Relaxed structures: Fdd2 Sr3P4(100) on I4/mmm Ba2ZrO4(001)

1 cell of Sr3P4(100) on 3 of Ba2ZrO4(001), with [001] along [1-10]; the film is strained by +2.2% and +1.3% in the plane and −0.9% along its normal. The learned potential PET-MAD placed the film on the substrate, for up to three pairs of terminations. DFT then relaxed up to 6 Å on each side of the interface, with the rest of the substrate held and the rest of the film rigid, and the same atoms of each slab alone.

The interface (18 Ba, 36 O, 28 P, 21 Sr and 9 Zr atoms), relaxed in r2SCAN+rVV10:
112
Lattice="4.1816 4.1816 0 -8.3632 4.1816 0 0 0 60.48" pbc="T T F"
O -4.193 4.186 7.887
O -0.012 4.186 7.887
O 4.17 4.186 7.887
Ba -2.087 2.093 8.005
Ba 2.094 2.093 8.005
Ba -2.087 6.275 8.005
Zr -0.003 0.002 9.951
O -0.007 2.093 9.957
O -6.277 4.179 9.955
Zr -4.185 4.184 9.951
O -2.095 4.179 9.955
Zr -0.003 4.184 9.951
O 2.086 4.179 9.955
O -4.188 6.275 9.957
O -0.007 6.275 9.957
Ba -2.094 2.091 11.96
Ba 2.088 2.091 11.96
Ba -2.094 6.273 11.96
O -0.006 0.008 12.101
O -4.187 4.19 12.101
O -0.005 4.19 12.101
O -2.091 2.091 14.564
O 2.091 2.091 14.564
O -2.091 6.272 14.564
Ba 0 0 14.701
Ba -4.182 4.182 14.701
Ba 0 4.182 14.701
O -4.182 2.091 16.683
Zr -2.091 2.091 16.683
O 0 2.091 16.683
Zr 2.091 2.091 16.683
O -6.272 4.182 16.683
O -2.091 4.182 16.683
O 2.091 4.182 16.683
O -4.182 6.272 16.683
Zr -2.091 6.272 16.683
Ba 0 0 18.665
Ba -4.182 4.182 18.665
Ba 0 4.182 18.665
O -2.091 2.091 18.802
O 2.091 2.091 18.802
O -2.091 6.272 18.802
O -0.032 4.237 21.239
O -4.232 4.219 21.312
O -4.122 8.282 21.284
Ba -2.053 2.069 21.429
Ba 2.076 2.119 21.43
Ba -2.096 6.295 21.418
O 0.012 2.095 23.304
Zr -4.173 4.201 23.332
O 2.091 4.19 23.335
O -4.175 2.125 23.45
O -2.106 4.214 23.384
Zr 0.003 4.203 23.388
Zr -8.356 4.179 23.455
O -6.247 4.182 23.532
O -4.171 6.257 23.527
O -0.034 4.081 25.405
O -0.123 0.115 25.469
Ba -1.966 2.085 25.494
Ba 1.943 2.211 25.485
Ba -1.998 6.266 25.463
O -4.057 4.085 25.61
P -4.19 4.471 27.225
P -4.091 2.406 28.244
Sr -1.976 4.506 29.38
Sr -6.227 4.476 29.468
Sr 2.226 4.54 29.464
P -4.06 2.436 30.522
P -4.19 6.632 30.58
P 2.199 2.397 31.725
P -2.124 2.476 31.665
Sr 0.106 0.285 32.919
Sr -4.044 4.527 32.936
Sr 0.114 4.521 32.893
P 2.194 2.423 34.046
P -1.933 6.46 34.178
P 2.244 4.368 35.157
P -1.984 4.516 35.288
Sr -4.093 2.417 36.436
Sr 0.136 2.424 36.415
Sr -4.061 6.635 36.456
P -1.965 4.499 37.577
P -6.298 4.579 37.718
P -0.026 4.576 38.695
P 0.126 0.314 38.83
Sr -1.972 2.448 39.948
Sr 2.176 2.42 39.97
Sr -1.954 6.606 39.996
P 0.104 0.332 41.117
P -4.024 4.37 41.249
P 0.154 2.277 42.228
P -4.074 2.425 42.359
Sr -6.152 4.544 43.527
Sr -2.003 4.508 43.507
Sr 2.227 4.515 43.486
P -4.056 2.409 44.648
P -4.207 6.67 44.788
P -2.116 2.485 45.765
P 2.216 2.405 45.901
Sr 0.111 0.286 47.017
Sr -4.037 4.499 47.03
Sr 0.123 4.641 47.018
P 2.156 2.381 48.145
P -1.79 6.906 48.727
P -1.993 4.707 49.24
P 2.222 4.265 49.356
Sr -0.194 2.4 50.173
Sr -4.21 6.305 50.421
Sr 0.117 6.005 51.112
P -2.393 4.313 51.494
P -0.758 3.619 52.699

The strained slab of Fdd2 Sr3P4(100) alone (28 P and 21 Sr atoms), relaxed in r2SCAN+rVV10:
49
Lattice="4.1816 4.1816 0 -8.3632 4.1816 0 0 0 40.32" pbc="T T F"
P -5.024 3.665 7.426
P -0.022 6.234 8.569
Sr -2.56 4.537 8.974
Sr 1.942 4.435 9.66
Sr -6.154 4.24 9.966
P -3.922 2.427 10.834
P -4.324 6.674 10.757
P -1.739 2.622 11.449
P 2.154 2.441 11.968
Sr 0.028 0.417 13.067
Sr -3.921 4.575 13.057
Sr 0.105 4.62 13.054
P 2.207 2.489 14.231
P -1.921 6.526 14.363
P 2.257 4.433 15.342
P -1.971 4.582 15.473
Sr -4.081 2.483 16.621
Sr 0.149 2.49 16.6
Sr -4.049 6.7 16.641
P -1.952 4.565 17.762
P -6.286 4.645 17.903
P -0.013 4.641 18.88
P 0.138 0.38 19.015
Sr -1.959 2.514 20.133
Sr 2.188 2.485 20.155
Sr -1.941 6.672 20.181
P 0.116 0.398 21.302
P -4.012 4.435 21.434
P 0.166 2.342 22.413
P -4.062 2.491 22.544
Sr -6.139 4.609 23.712
Sr -1.99 4.574 23.692
Sr 2.24 4.58 23.671
P -4.043 2.474 24.833
P -4.195 6.736 24.973
P -2.104 2.551 25.95
P 2.229 2.47 26.086
Sr 0.124 0.352 27.202
Sr -4.025 4.564 27.215
Sr 0.135 4.706 27.203
P 2.169 2.447 28.33
P -1.778 6.971 28.912
P -1.981 4.772 29.425
P 2.234 4.33 29.541
Sr -0.182 2.465 30.358
Sr -4.198 6.371 30.606
Sr 0.129 6.07 31.297
P -2.381 4.379 31.679
P -0.746 3.684 32.884
